Relaxed structures from a DFT study of the Σ25 (534)[11-2] symmetric tilt grain boundary in bcc Mo

They can include metastable forms and reference structures, such as a clean host or a free molecule. Learned potentials proposed many of the starting structures, and made any amorphous part.

One form of the boundary (Mo60), relaxed in r2SCAN:
60
Lattice="5.1452 -4.5478 0 2.5726 4.5478 0 0 0 27.1567" pbc="T T T"
Mo 2.694 1.804 0.024
Mo 6.546 -0.366 0.491
Mo 5.266 1.992 0.925
Mo 1.401 -0.196 1.365
Mo 5.261 -2.36 1.826
Mo 3.975 -0.003 2.265
Mo 2.697 2.353 2.694
Mo 6.543 0.187 3.16
Mo 2.693 -2.007 3.61
Mo 1.406 0.356 4.025
Mo 5.249 -1.804 4.506
Mo 3.997 0.536 4.964
Mo 2.684 2.916 5.312
Mo 6.504 0.765 5.886
Mo 2.73 -1.479 6.339
Mo 1.412 0.917 6.566
Mo 5.174 -1.184 7.333
Mo 3.928 1.118 7.65
Mo 2.66 3.487 7.771
Mo 1.186 1.41 9.002
Mo 2.513 -0.896 9.069
Mo 6.261 1.279 9.342
Mo 2.437 3.488 10.243
Mo 3.798 1.119 10.465
Mo 4.967 -1.242 10.879
Mo 1.177 0.909 11.459
Mo 2.493 -1.46 11.792
Mo 6.296 0.755 12.268
Mo 2.455 2.917 12.759
Mo 3.754 0.55 13.155
Mo 5.024 -1.804 13.602
Mo 1.172 0.366 14.07
Mo 2.452 -1.992 14.503
Mo 6.317 0.196 14.943
Mo 2.456 2.36 15.404
Mo 3.743 0.003 15.843
Mo 5.021 -2.353 16.273
Mo 1.175 -0.187 16.739
Mo 5.025 2.007 17.188
Mo 6.312 -0.356 17.604
Mo 2.469 1.804 18.084
Mo 3.721 -0.536 18.542
Mo 5.034 -2.916 18.891
Mo 1.213 -0.765 19.464
Mo 4.987 1.479 19.917
Mo 6.306 -0.917 20.144
Mo 2.544 1.184 20.912
Mo 3.79 -1.118 21.228
Mo 5.058 -3.487 21.35
Mo 6.532 -1.41 22.58
Mo 5.205 0.896 22.647
Mo 1.457 -1.279 22.921
Mo 5.28 -3.488 23.821
Mo 3.92 -1.119 24.043
Mo 2.751 1.242 24.457
Mo 6.541 -0.909 25.037
Mo 5.225 1.46 25.37
Mo 1.422 -0.755 25.846
Mo 5.263 -2.917 26.337
Mo 3.964 -0.55 26.734

The cleaved cell (Mo60), relaxed in r2SCAN:
60
Lattice="5.1452 -4.5478 0 2.5726 4.5478 0 0 0 40.1567" pbc="T T F"
Mo 1.211 1.392 7.087
Mo 2.445 -0.929 7.459
Mo 3.819 -3.32 7.842
Mo 2.479 3.399 8.205
Mo 3.783 1.051 8.577
Mo 5.034 -1.268 8.968
Mo 1.211 0.908 9.492
Mo 2.474 -1.448 9.912
Mo 6.346 0.728 10.35
Mo 2.475 2.902 10.815
Mo 3.777 0.54 11.268
Mo 5.053 -1.826 11.708
Mo 1.199 0.351 12.188
Mo 2.479 -2.01 12.623
Mo 6.347 0.169 13.062
Mo 2.478 2.336 13.509
Mo 3.773 -0.021 13.961
Mo 5.048 -2.371 14.389
Mo 1.202 -0.201 14.846
Mo 5.045 1.987 15.289
Mo 6.339 -0.373 15.705
Mo 2.494 1.791 16.186
Mo 3.742 -0.555 16.647
Mo 5.053 -2.928 16.997
Mo 1.242 -0.782 17.566
Mo 5.007 1.458 18.026
Mo 6.323 -0.941 18.255
Mo 2.556 1.169 19.022
Mo 3.805 -1.142 19.354
Mo 5.077 -3.525 19.452
Mo 6.516 -1.4 20.698
Mo 5.195 0.917 20.773
Mo 1.438 -1.249 21.053
Mo 5.246 -3.44 21.93
Mo 3.894 -1.068 22.169
Mo 2.72 1.284 22.588
Mo 6.519 -0.863 23.157
Mo 5.199 1.503 23.497
Mo 1.396 -0.705 23.973
Mo 5.24 -2.873 24.462
Mo 3.937 -0.509 24.867
Mo 2.67 1.85 25.307
Mo 6.52 -0.323 25.763
Mo 5.245 2.028 26.196
Mo 1.372 -0.16 26.647
Mo 5.238 -2.327 27.096
Mo 3.946 0.041 27.532
Mo 2.667 2.402 27.967
Mo 6.52 0.226 28.446
Mo 2.668 -1.955 28.888
Mo 1.369 0.405 29.342
Mo 5.24 -1.769 29.807
Mo 3.94 0.603 30.245
Mo 2.675 2.96 30.665
Mo 6.499 0.785 31.188
Mo 2.673 -1.445 31.581
Mo 1.372 0.902 31.952
Mo 5.285 -1.269 32.313
Mo 3.912 1.12 32.695
Mo 2.674 3.448 33.07
